Relaxed surfaces of BaN20Ti16 (R-3m)

Miller indices refer to the conventional cell with roughly a = 6.0 Å, c = 41.5 Å. A slab's termination, or an adsorbate's site, needn't be the most stable one. Unless it was free, the lattice is the bulk crystal's, which may come from another functional.

A (0001) slab (2 Ba, 40 N and 32 Ti atoms), relaxed in r2SCAN:
74
Lattice="6.0036 0 0 0 10.3986 0 0 0 29.7616" pbc="T T F"
Ba 0 0.01 8.289
N 1.464 0.836 10.186
N 4.54 0.836 10.186
N 0 3.435 10.21
N 3.002 3.442 10.187
N 1.495 6.078 10.192
N 4.508 6.078 10.192
N 0 8.729 10.192
N 3.002 8.696 10.234
Ti 3.002 1.738 10.982
Ti 1.503 4.341 10.985
Ti 4.501 4.341 10.985
Ti 0 6.931 10.991
Ti 3.002 6.924 10.997
Ti 0 1.782 11.134
Ti 1.529 9.513 11.134
Ti 4.475 9.513 11.134
N 3.002 0.003 12.492
N 1.505 2.586 12.463
N 4.498 2.586 12.463
N 0 5.206 12.458
N 3.002 5.205 12.457
N 1.495 7.806 12.485
N 4.508 7.806 12.485
N 0 10.392 12.526
Ti 3.002 3.459 13.64
Ti 1.503 6.077 13.641
Ti 4.501 6.077 13.641
Ti 1.506 0.864 13.686
Ti 4.497 0.864 13.686
Ti 0 3.492 13.652
Ti 0 8.674 13.689
Ti 3.002 8.652 13.708
N 0 1.733 14.881
N 3.002 1.733 14.881
N 1.501 4.336 14.856
N 4.502 4.336 14.856
N 0 6.932 14.881
N 3.002 6.932 14.881
N 1.501 9.528 14.906
N 4.502 9.528 14.906
Ti 3.002 0.008 16.122
Ti 1.506 2.602 16.075
Ti 4.497 2.602 16.075
Ti 0 5.191 16.072
Ti 3.002 5.212 16.054
Ti 1.503 7.787 16.12
Ti 4.501 7.787 16.12
Ti 0 10.373 16.11
N 0 3.473 17.235
N 1.505 0.881 17.298
N 4.498 0.881 17.298
N 3.002 3.463 17.27
N 1.495 6.059 17.277
N 4.508 6.059 17.277
N 0 8.659 17.303
N 3.002 8.66 17.304
Ti 0 1.685 18.628
Ti 1.529 4.352 18.627
Ti 4.475 4.352 18.627
Ti 3.002 1.729 18.78
Ti 0 6.934 18.77
Ti 3.002 6.941 18.765
Ti 1.503 9.524 18.777
Ti 4.501 9.524 18.777
N 3.002 5.168 19.528
N 0 0.031 19.552
N 3.002 0.024 19.574
N 1.464 2.63 19.575
N 4.54 2.63 19.575
N 0 5.136 19.57
N 1.495 7.787 19.569
N 4.508 7.787 19.569
Ba 0 3.456 21.472

A (01-15) slab (3 Ba, 60 N and 48 Ti atoms), relaxed in r2SCAN with the first 37 atoms held:
111
Lattice="6.0036 0 0 3.0018 16.4322 0 0 0 27.8149" pbc="T T F"
N 1.48 0.331 12.318
N 4.523 0.331 12.318
N 4.508 13.901 12.592
N 7.499 13.901 12.592
Ti 3.002 15.542 12.61
Ti 6.004 15.63 12.649
Ti 3.002 12.415 12.693
Ti 6.004 12.43 12.698
Ba 6.004 2.723 12.797
N 4.503 10.939 12.797
N 7.505 10.939 12.797
Ti 3.002 6.248 12.944
Ti 3.002 9.448 12.895
Ti 6.004 9.463 12.9
Ti 6.004 6.337 12.983
N 1.506 7.977 13.002
N 4.497 7.977 13.002
N 1.48 5.115 13.276
N 4.523 5.115 13.276
N 3.002 15.348 14.513
N 6.004 15.373 14.557
N 3.002 12.525 14.808
N 6.004 12.512 14.792
Ti 4.49 14.182 14.801
Ti 7.517 14.182 14.801
Ti 4.499 11.056 14.911
Ti 7.508 11.056 14.911
N 3.002 9.568 15.005
N 6.004 9.568 15.005
Ti 1.504 8.08 15.099
Ti 4.499 8.08 15.099
Ti 1.513 4.954 15.21
Ti 4.49 4.954 15.21
N 3.002 6.611 15.202
N 6.004 6.625 15.218
N 3.002 3.788 15.497
N 6.004 3.763 15.454
N 1.545 2.931 7.797
N 4.459 2.931 7.797
Ti 3.002 1.807 8.106
N 1.504 0.068 8.206
N 4.499 0.068 8.206
Ti 6.004 1.97 8.181
N 4.502 13.669 8.388
N 7.505 13.669 8.388
Ti 3.002 15.229 8.436
Ti 6.004 15.21 8.439
Ba 3.002 5.104 8.52
N 4.504 10.77 8.544
N 7.503 10.77 8.544
Ti 3.002 12.211 8.618
Ti 6.004 12.205 8.616
N 1.513 7.98 8.821
N 4.49 7.98 8.821
Ti 3.002 9.227 8.817
Ti 6.004 9.208 8.808
N 3.002 1.702 10.067
N 6.004 1.732 10.134
Ti 1.513 0.57 10.38
Ti 4.491 0.57 10.38
N 3.002 15.268 10.358
N 6.004 15.277 10.372
Ti 4.507 13.771 10.545
Ti 7.5 13.771 10.545
N 3.002 12.334 10.602
N 6.004 12.333 10.603
Ti 4.505 10.888 10.712
Ti 7.502 10.888 10.712
Ti 1.491 7.662 10.767
Ti 4.513 7.662 10.767
N 3.002 9.349 10.778
N 6.004 9.345 10.769
N 3.002 6.48 11.006
N 6.004 6.512 11.048
N 4.526 14.013 16.756
N 7.481 14.013 16.756
N 4.499 11.157 17.021
N 7.509 11.157 17.021
Ti 6.004 12.813 17.032
Ti 3.002 9.627 17.079
Ti 6.004 9.621 17.08
Ti 3.002 12.899 17.075
Ti 6.004 6.745 17.248
N 1.5 8.181 17.199
N 4.503 8.181 17.199
Ti 3.002 6.747 17.252
Ti 6.004 3.425 17.399
Ti 3.002 3.505 17.407
N 1.504 5.249 17.422
N 4.5 5.249 17.422
Ba 6.004 16.352 17.587
N 1.52 2.348 17.75
N 4.484 2.348 17.75
N 6.004 12.481 18.95
Ti 4.502 11.296 18.995
Ti 7.505 11.296 18.995
N 3.002 12.485 18.965
Ti 4.502 8.31 19.183
Ti 7.505 8.31 19.183
N 3.002 9.723 19.247
N 6.004 9.726 19.247
Ti 1.494 5.303 19.35
Ti 4.51 5.303 19.35
N 3.002 6.864 19.392
N 6.004 6.861 19.401
N 3.002 4.051 19.64
N 6.004 4.072 19.558
Ti 1.51 2.29 19.77
Ti 4.493 2.29 19.77
N 3.002 1.22 19.973
N 6.004 1.445 20.331

A (01-18) slab (3 Ba, 60 N and 48 Ti atoms), relaxed in r2SCAN with the first 45 atoms held:
111
Lattice="6.0036 0 0 0 19.6764 0 0 0 26.7984" pbc="T T F"
Ti 3.002 12.533 11.463
Ti 0 12.611 11.52
N 1.522 13.789 11.452
N 4.482 13.789 11.452
N 0 0.417 11.589
N 3.002 0.431 11.637
Ti 1.513 1.633 11.619
Ti 4.49 1.633 11.619
N 3.002 3.249 11.984
N 0 3.258 12.002
Ti 1.504 4.703 12.213
Ti 4.499 4.703 12.213
N 0 6.175 12.455
N 3.002 6.175 12.455
Ba 3.002 16.013 12.455
Ti 1.504 7.646 12.698
Ti 4.499 7.646 12.698
N 0 9.091 12.909
N 3.002 9.1 12.927
Ti 1.513 10.716 13.292
Ti 4.49 10.716 13.292
N 0 11.932 13.322
N 3.002 11.918 13.274
Ti 0 19.414 13.391
Ti 3.002 19.492 13.448
N 1.522 18.236 13.459
N 4.482 18.236 13.459
N 1.495 1.41 13.835
N 4.508 1.41 13.835
Ti 0 2.867 14.062
Ti 3.002 2.881 14.07
N 1.501 4.343 14.3
N 4.503 4.343 14.3
Ti 0 5.804 14.53
Ti 3.002 5.818 14.539
N 1.506 7.275 14.765
N 4.497 7.275 14.765
N 1.48 10.125 15.141
N 4.523 10.125 15.141
Ti 0 8.869 15.152
Ti 3.002 8.947 15.209
N 0 16.444 15.326
N 3.002 16.43 15.278
Ti 1.489 17.645 15.308
Ti 4.515 17.645 15.308
N 0 4.196 7.942
N 3.002 4.181 7.938
Ti 1.502 5.38 8.186
Ti 4.501 5.38 8.186
N 0 6.954 8.273
N 3.002 6.953 8.272
Ti 1.501 8.333 8.662
Ti 4.503 8.333 8.662
N 0 9.8 8.768
N 3.002 9.796 8.773
Ti 1.493 11.326 9.159
Ti 4.511 11.326 9.159
N 0 12.582 9.232
N 3.002 12.607 9.19
Ba 0 19.435 9.188
N 0 15.452 9.267
Ti 1.502 14.415 9.563
Ti 4.502 14.415 9.563
N 3.002 15.507 9.595
N 1.47 2.143 9.727
N 4.534 2.143 9.727
Ti 0 3.427 9.707
Ti 3.002 3.356 9.664
N 1.505 5.038 10.122
N 4.499 5.038 10.122
Ti 0 6.575 10.41
Ti 3.002 6.569 10.411
N 1.5 8.007 10.626
N 4.504 8.007 10.626
Ti 0 9.422 10.888
Ti 3.002 9.416 10.883
N 1.5 10.921 11.057
N 4.504 10.921 11.057
N 0 19.27 15.683
N 3.002 19.274 15.702
Ti 1.498 1.09 15.858
Ti 4.506 1.09 15.858
N 0 2.499 16.131
N 3.002 2.498 16.131
Ba 0 12.611 16.151
Ti 1.5 3.93 16.337
Ti 4.504 3.93 16.337
N 0 5.425 16.622
N 3.002 5.428 16.622
N 0 8.264 16.979
N 3.002 8.273 16.999
Ti 1.502 7.112 17.055
Ti 4.501 7.112 17.055
Ti 3.002 15.711 17.1
N 1.459 14.69 17.24
N 4.545 14.69 17.24
Ti 0 15.84 17.19
N 1.497 17.593 17.534
N 4.507 17.593 17.534
Ti 0 18.881 17.6
Ti 3.002 18.864 17.6
N 1.501 0.699 17.985
N 4.503 0.699 17.985
Ti 0 2.172 18.092
Ti 3.002 2.17 18.09
N 1.501 3.525 18.466
N 4.503 3.525 18.466
Ti 0 5.127 18.579
Ti 3.002 5.127 18.58
N 1.501 6.272 18.821
N 4.503 6.272 18.821

A (0 1 -1 11) slab (4 Ba, 80 N and 64 Ti atoms), relaxed in r2SCAN with the first 70 atoms held:
148
Lattice="6.0036 0 0 3.0018 23.6298 0 0 0 30.0398" pbc="T T F"
Ti 1.504 4.107 12.257
Ti 4.499 4.107 12.257
N 4.523 21.475 12.529
N 7.484 21.475 12.529
Ti 3.002 22.649 12.646
N 3.002 5.523 12.727
N 6.004 5.523 12.727
Ti 3.002 11.958 12.739
Ti 6.004 22.717 12.715
Ti 6.004 12.027 12.807
N 4.482 13.201 12.924
N 7.525 13.201 12.924
Ti 1.504 6.938 13.196
Ti 4.499 6.938 13.196
N 1.495 0.602 13.345
N 4.508 0.602 13.345
N 3.002 8.339 13.649
N 6.004 8.332 13.63
Ti 3.002 2.018 13.807
Ti 6.004 2.005 13.797
N 6.004 19.406 14.044
N 3.002 19.413 14.094
N 1.501 3.425 14.263
N 4.503 3.425 14.263
Ti 1.513 9.878 14.262
Ti 4.49 9.878 14.262
Ba 3.002 15.24 14.263
Ti 4.49 20.602 14.263
Ti 7.517 20.602 14.263
N 3.002 11.068 14.431
N 6.004 11.074 14.481
Ti 3.002 4.846 14.728
Ti 6.004 4.833 14.718
N 3.002 22.142 14.876
N 6.004 22.148 14.895
N 1.506 6.249 15.18
N 4.497 6.249 15.18
Ti 4.499 23.543 15.329
Ti 7.508 23.543 15.329
N 4.482 17.28 15.601
N 7.525 17.28 15.601
Ti 6.004 18.454 15.718
N 3.002 1.328 15.799
N 6.004 1.328 15.799
Ti 6.004 7.764 15.811
Ti 3.002 18.522 15.787
Ti 3.002 7.832 15.879
N 1.48 9.006 15.996
N 4.523 9.006 15.996
Ti 1.498 2.744 16.268
Ti 4.506 2.744 16.268
N 4.508 20.037 16.417
N 7.499 20.037 16.417
N 3.002 4.138 16.702
N 6.004 4.144 16.721
Ti 6.004 21.44 16.869
Ti 3.002 21.453 16.879
N 3.002 15.212 17.116
N 6.004 15.218 17.166
Ti 1.489 5.684 17.334
Ti 4.515 5.684 17.334
Ba 6.004 11.046 17.335
Ti 4.515 16.408 17.335
Ti 7.492 16.408 17.335
N 4.503 22.861 17.335
N 7.505 22.861 17.335
N 6.004 6.873 17.503
N 3.002 6.88 17.553
Ti 3.002 0.638 17.79
Ti 6.004 0.651 17.8
N 3.002 4.307 7.941
N 6.004 4.322 7.962
Ba 6.004 0.181 8.444
Ti 1.504 5.445 8.379
Ti 4.5 5.445 8.379
N 3.002 6.991 8.717
N 6.004 6.991 8.72
Ti 1.502 8.284 9.318
Ti 4.502 8.284 9.318
N 1.46 2.04 9.402
N 4.543 2.04 9.402
Ti 3.002 3.205 9.531
Ti 6.004 3.322 9.636
N 3.002 9.74 9.647
N 6.004 9.742 9.646
N 1.507 4.813 10.242
N 4.496 4.813 10.242
Ti 1.491 11.139 10.269
Ti 4.513 11.139 10.269
N 3.002 12.463 10.532
N 6.004 12.42 10.558
Ti 3.002 6.258 10.767
Ti 6.004 6.277 10.768
N 0 0.004 10.941
N 3.002 0.018 11.004
N 1.502 7.638 11.213
N 4.502 7.638 11.213
Ti 4.481 14.09 11.201
Ti 7.526 14.09 11.201
N 6.004 15.214 11.181
Ti 1.531 1.206 11.257
Ti 4.473 1.206 11.257
N 3.002 15.235 11.433
Ti 3.002 8.993 11.67
Ti 6.004 8.997 11.677
N 3.002 2.72 11.755
N 6.004 2.733 11.792
N 1.497 10.47 12.088
N 4.506 10.47 12.088
Ba 6.004 17.57 12.069
N 3.002 17.948 17.974
N 6.004 17.945 17.961
N 1.5 2.007 18.245
N 4.504 2.007 18.245
Ti 4.505 19.391 18.369
Ti 7.502 19.391 18.369
N 4.538 13.133 18.728
N 7.469 13.133 18.728
Ti 3.002 14.164 18.772
Ti 3.002 3.627 18.935
Ti 6.004 3.628 18.938
Ti 6.004 14.256 18.866
N 3.002 20.742 18.855
N 6.004 20.743 18.856
N 1.501 4.767 19.022
N 4.503 4.767 19.022
Ti 4.503 22.126 19.287
Ti 7.505 22.126 19.287
N 4.506 15.989 19.518
N 7.501 15.989 19.518
Ti 3.002 17.226 19.786
Ti 6.004 17.237 19.79
N 3.002 23.541 19.801
N 6.004 23.539 19.801
N 4.503 18.667 20.401
N 7.504 18.667 20.401
Ti 1.501 1.528 20.495
Ti 4.503 1.528 20.495
N 3.002 2.656 20.606
N 6.004 2.655 20.611
Ti 3.002 20.103 20.742
Ti 6.004 20.104 20.744
N 4.503 21.379 21.315
N 7.505 21.379 21.315
Ti 3.002 22.951 21.696
Ti 6.004 22.951 21.695
N 1.501 0.4 22.11
N 4.503 0.4 22.11

A (01-18) slab (3 Ba, 60 N and 48 Ti atoms), relaxed in r2SCAN with the first 41 atoms held:
111
Lattice="6.0036 0 0 0 19.6764 0 0 0 27.7339" pbc="T T F"
Ti 1.504 7.646 11.832
Ti 4.499 7.646 11.832
N 0 9.091 12.043
N 3.002 9.1 12.061
Ti 1.513 10.716 12.426
Ti 4.49 10.716 12.426
N 3.002 11.918 12.408
N 0 11.932 12.455
Ti 0 19.414 12.525
N 1.522 18.236 12.593
N 4.482 18.236 12.593
Ti 3.002 19.492 12.582
N 1.495 1.41 12.969
N 4.508 1.41 12.969
Ti 0 2.867 13.195
Ti 3.002 2.881 13.204
N 1.501 4.343 13.434
N 4.503 4.343 13.434
Ti 0 5.804 13.664
Ti 3.002 5.818 13.672
N 1.506 7.275 13.899
N 4.497 7.275 13.899
Ti 0 8.869 14.286
Ti 3.002 8.947 14.343
N 1.48 10.125 14.275
N 4.523 10.125 14.275
N 3.002 16.43 14.412
Ti 1.489 17.645 14.442
Ti 4.515 17.645 14.442
N 0 16.444 14.46
N 0 19.261 14.807
N 3.002 19.271 14.825
Ti 1.498 1.04 15.036
Ti 4.506 1.04 15.036
N 0 2.511 15.278
N 3.002 2.511 15.278
Ba 0 12.349 15.278
Ti 1.498 3.982 15.521
Ti 4.506 3.982 15.521
N 3.002 5.427 15.732
N 0 5.437 15.75
Ba 0 0.365 8.161
N 1.467 2.334 8.872
N 4.536 2.334 8.872
Ti 0 3.639 9.21
Ti 3.002 3.566 9.163
N 1.504 5.123 9.233
N 4.499 5.123 9.233
Ti 0 6.532 9.638
Ti 3.002 6.514 9.629
N 1.5 7.992 9.729
N 4.504 7.992 9.729
Ti 0 9.505 10.119
Ti 3.002 9.481 10.116
N 1.505 10.775 10.178
N 4.498 10.775 10.178
Ti 3.002 12.497 10.531
N 1.543 13.659 10.47
N 4.46 13.659 10.47
Ti 0 12.632 10.632
N 0 0.442 10.67
N 3.002 0.456 10.733
Ti 1.533 1.664 10.802
Ti 4.471 1.664 10.802
N 0 3.269 11.128
N 3.002 3.252 11.103
Ti 1.509 4.771 11.387
Ti 4.494 4.771 11.387
N 0 6.207 11.603
N 3.002 6.208 11.603
Ba 3.002 15.572 11.797
N 0 8.272 16.084
N 3.002 8.277 16.104
Ti 1.501 7.106 16.175
Ti 4.503 7.106 16.175
Ti 3.002 15.668 16.233
N 1.484 14.542 16.29
N 4.52 14.542 16.29
Ti 0 15.745 16.26
N 1.498 17.434 16.658
N 4.506 17.434 16.658
Ti 0 18.927 16.831
Ti 3.002 18.926 16.828
N 1.502 0.66 17.106
N 4.501 0.66 17.106
Ti 0 2.094 17.313
Ti 3.002 2.097 17.309
N 1.501 3.584 17.598
N 4.503 3.584 17.598
Ti 0 5.284 18.036
Ti 3.002 5.281 18.038
N 1.502 6.421 17.971
N 4.501 6.421 17.971
N 0 12.91 18.154
Ti 1.485 13.985 18.231
Ti 4.519 13.985 18.231
N 3.002 15.795 18.45
N 0 15.741 18.524
Ti 1.51 17.037 18.546
Ti 4.494 17.037 18.546
N 3.002 13.068 18.631
N 0 18.544 18.94
N 3.002 18.54 18.95
Ti 1.501 0.333 19.066
Ti 4.503 0.333 19.066
N 0 1.681 19.436
N 3.002 1.682 19.435
Ti 1.5 3.29 19.56
Ti 4.503 3.29 19.56
N 0 4.424 19.803
N 3.002 4.425 19.802

A (01-18) slab (5 Ba, 100 N and 80 Ti atoms), relaxed in r2SCAN with the first 41 atoms held:
185
Lattice="6.0036 0 0 0 19.6764 0 0 0 35.1124" pbc="T T F"
Ti 1.498 3.982 15.521
Ti 4.506 3.982 15.521
N 3.002 5.427 15.732
N 0 5.437 15.75
Ti 1.489 7.053 16.115
Ti 4.515 7.053 16.115
N 0 8.254 16.097
N 3.002 8.268 16.145
Ti 3.002 15.751 16.214
N 1.48 14.573 16.282
N 4.523 14.573 16.282
Ti 0 15.829 16.271
N 1.506 17.423 16.658
N 4.497 17.423 16.658
Ti 0 18.894 16.893
Ti 3.002 18.88 16.885
N 1.501 0.679 17.123
N 4.503 0.679 17.123
Ti 3.002 2.141 17.353
Ti 0 2.154 17.362
N 1.495 3.612 17.588
N 4.508 3.612 17.588
Ti 3.002 5.206 17.975
Ti 0 5.284 18.032
N 1.522 6.462 17.964
N 4.482 6.462 17.964
N 0 12.766 18.101
N 3.002 12.78 18.149
Ti 1.513 13.982 18.131
Ti 4.49 13.982 18.131
N 0 15.608 18.514
N 3.002 15.598 18.496
Ti 1.504 17.052 18.725
Ti 4.499 17.052 18.725
Ba 3.002 8.685 18.968
N 0 18.524 18.968
N 3.002 18.524 18.968
Ti 1.504 0.319 19.21
Ti 4.499 0.319 19.21
N 0 1.763 19.421
N 3.002 1.773 19.44
Ba 0 0.399 8.157
N 1.467 2.369 8.874
N 4.537 2.369 8.874
Ti 3.002 3.575 9.178
Ti 0 3.654 9.228
N 1.504 5.15 9.269
N 4.499 5.15 9.269
Ti 3.002 6.541 9.662
Ti 0 6.565 9.672
N 1.501 8.018 9.761
N 4.503 8.018 9.761
Ti 0 9.524 10.16
Ti 3.002 9.497 10.158
N 1.504 10.813 10.212
N 4.5 10.813 10.212
N 1.541 13.682 10.406
N 4.463 13.682 10.406
Ti 3.002 12.521 10.478
Ti 0 12.661 10.598
N 0 0.446 10.664
N 3.002 0.451 10.719
Ti 1.533 1.652 10.829
Ti 4.47 1.652 10.829
N 0 3.293 11.136
N 3.002 3.269 11.108
Ti 1.508 4.787 11.42
Ti 4.496 4.787 11.42
N 0 6.223 11.629
N 3.002 6.222 11.627
Ba 3.002 15.569 11.774
Ti 1.506 7.642 11.892
Ti 4.498 7.642 11.892
N 0 9.138 12.045
N 3.002 9.145 12.062
Ti 1.513 10.829 12.449
Ti 4.491 10.829 12.449
N 3.002 12.007 12.38
N 0 12.014 12.463
Ti 0 19.394 12.535
N 1.512 18.211 12.561
N 4.491 18.211 12.561
Ti 3.002 19.425 12.567
N 1.492 1.402 12.927
N 4.511 1.402 12.927
Ti 0 2.887 13.2
Ti 3.002 2.888 13.207
N 1.5 4.35 13.47
N 4.503 4.35 13.47
Ti 0 5.831 13.669
Ti 3.002 5.839 13.672
N 1.507 7.309 13.928
N 4.497 7.309 13.928
Ti 0 8.899 14.308
N 1.481 10.161 14.284
N 4.523 10.161 14.284
Ti 3.002 8.976 14.367
N 0 16.435 14.447
N 3.002 16.415 14.409
Ti 1.487 17.637 14.439
Ti 4.517 17.637 14.439
N 0 19.251 14.772
N 3.002 19.26 14.784
Ti 1.501 1.038 15.02
Ti 4.502 1.038 15.02
N 0 2.513 15.268
N 3.002 2.515 15.273
Ba 0 12.33 15.334
Ti 1.505 3.41 19.835
Ti 4.499 3.41 19.835
N 0 4.612 19.831
N 3.002 4.597 19.78
N 1.523 10.884 19.947
N 4.481 10.884 19.947
Ti 0 12.058 19.9
Ti 3.002 12.141 19.957
N 1.496 13.764 20.333
N 4.508 13.764 20.333
Ti 0 15.21 20.564
Ti 3.002 15.23 20.572
N 1.501 16.69 20.829
N 4.502 16.69 20.829
Ti 0 18.164 21.059
Ti 3.002 18.188 21.061
N 1.503 19.611 21.274
N 4.501 19.611 21.274
Ti 0 1.522 21.661
Ti 3.002 1.608 21.718
N 1.476 2.782 21.657
N 4.528 2.782 21.657
N 0 9.065 21.819
N 3.002 9.055 21.781
Ti 1.491 10.252 21.792
Ti 4.512 10.252 21.792
N 0 11.912 22.126
N 3.002 11.918 22.145
Ti 1.497 13.381 22.391
Ti 4.507 13.381 22.391
N 0 14.872 22.619
N 3.002 14.869 22.621
Ti 1.501 16.344 22.925
Ti 4.503 16.344 22.925
Ba 0 4.742 23.115
N 0 17.772 23.14
N 3.002 17.773 23.139
N 0 0.943 23.474
N 3.002 0.94 23.489
Ti 3.002 8.28 23.605
Ti 0 8.351 23.619
Ti 1.502 19.448 23.576
Ti 4.502 19.448 23.576
N 1.482 7.156 23.713
N 4.521 7.156 23.713
N 1.497 10.083 24.002
N 4.506 10.083 24.002
Ti 0 11.58 24.158
Ti 3.002 11.581 24.156
N 1.502 12.995 24.449
N 4.502 12.995 24.449
Ti 0 14.433 24.665
Ti 3.002 14.437 24.662
N 1.501 15.925 24.979
N 4.503 15.925 24.979
Ti 0 17.621 25.434
Ti 3.002 17.622 25.436
N 1.501 18.764 25.368
N 4.503 18.764 25.368
N 0 5.597 25.672
Ti 1.493 6.681 25.681
Ti 4.51 6.681 25.681
N 3.002 8.46 25.827
N 0 8.425 25.905
Ti 1.507 9.71 25.892
Ti 4.496 9.71 25.892
N 3.002 5.736 26.047
N 0 11.21 26.277
N 3.002 11.204 26.289
Ti 1.5 12.665 26.408
Ti 4.503 12.665 26.408
N 0 14.01 26.788
N 3.002 14.011 26.788
Ti 1.501 15.611 26.933
Ti 4.503 15.611 26.933
N 0 16.747 27.186
N 3.002 16.748 27.187

A (01-12) slab (3 Ba, 60 N and 48 Ti atoms), relaxed in r2SCAN with the first 62 atoms held:
111
Lattice="6.0036 0 0 0 14.3855 0 0 0 32.9028" pbc="T T F"
N 0 0.59 12.386
N 3.002 0.553 12.353
N 1.501 5.314 12.666
N 4.503 5.314 12.666
N 3.002 10.037 12.946
N 0 10.074 12.98
Ti 0 3.941 13.218
Ti 3.002 3.925 13.218
Ti 1.513 9.015 13.578
Ti 4.49 9.015 13.578
N 1.506 2.558 13.771
N 4.497 2.558 13.771
N 0 7.423 14.083
N 3.002 7.441 14.094
Ti 3.002 0.894 14.248
Ti 0 0.991 14.257
Ti 1.504 6.075 14.643
Ti 4.499 6.075 14.643
N 1.48 14.304 14.911
N 4.523 14.304 14.911
N 0 4.687 15.189
N 3.002 4.687 15.189
Ba 0 11.88 15.189
N 1.48 9.456 15.468
N 4.523 9.456 15.468
Ti 1.504 3.3 15.736
Ti 4.499 3.3 15.736
Ti 0 8.384 16.122
Ti 3.002 8.48 16.131
N 3.002 1.933 16.285
N 0 1.951 16.296
N 1.506 6.817 16.608
N 4.497 6.817 16.608
Ti 1.513 0.359 16.801
Ti 4.49 0.359 16.801
Ti 0 5.433 17.16
Ti 3.002 5.45 17.16
N 0 13.686 17.399
N 3.002 13.723 17.433
N 1.501 4.061 17.712
N 4.503 4.061 17.712
N 0 8.784 17.992
N 3.002 8.821 18.026
Ti 0 2.672 18.264
Ti 3.002 2.688 18.264
Ti 1.489 7.762 18.624
Ti 4.515 7.762 18.624
N 1.495 1.305 18.817
N 4.508 1.305 18.817
N 0 6.188 19.14
N 3.002 6.17 19.129
Ti 0 14.027 19.294
Ti 3.002 14.123 19.303
Ti 1.498 4.822 19.689
Ti 4.506 4.822 19.689
N 1.522 13.051 19.957
N 4.482 13.051 19.957
N 0 3.434 20.235
N 3.002 3.434 20.235
Ba 3.002 10.627 20.235
N 1.522 8.203 20.514
N 4.482 8.203 20.514
N 0 10.833 7.705
N 3.002 11.186 8.023
Ti 1.513 10.152 8.455
Ti 4.491 10.152 8.455
N 3.002 8.488 9.077
N 0 8.496 9.169
Ti 1.491 7.367 9.734
Ti 4.513 7.367 9.734
Ba 3.002 12.826 10.085
N 0 5.872 10.166
N 3.002 5.871 10.179
N 1.528 10.679 10.402
N 4.475 10.679 10.402
Ti 1.502 4.563 10.829
Ti 4.501 4.563 10.829
Ti 0 9.743 11.044
Ti 3.002 9.622 11.069
N 0 3.149 11.207
N 3.002 3.152 11.201
N 1.504 8.037 11.557
N 4.499 8.037 11.557
Ti 1.493 1.784 11.951
Ti 4.51 1.784 11.951
Ti 3.002 6.649 12.178
Ti 0 6.655 12.179
Ti 1.496 2.082 20.714
Ti 4.508 2.082 20.714
Ti 0 7.021 20.963
Ti 3.002 6.965 20.96
N 0 0.737 21.335
N 3.002 0.753 21.338
N 1.499 5.615 21.682
N 4.504 5.615 21.682
Ti 1.489 13.44 21.915
Ti 4.515 13.44 21.915
Ti 0 4.204 22.069
Ti 3.002 4.192 22.07
N 3.002 12.466 22.514
N 0 12.509 22.571
N 1.501 2.899 22.708
N 4.502 2.899 22.708
Ti 0 1.386 23.163
Ti 3.002 1.387 23.161
N 1.502 0.293 23.759
N 4.501 0.293 23.759
Ti 0 13.01 24.524
Ti 3.002 12.989 24.5
N 1.507 12.382 25.313
N 4.497 12.382 25.313
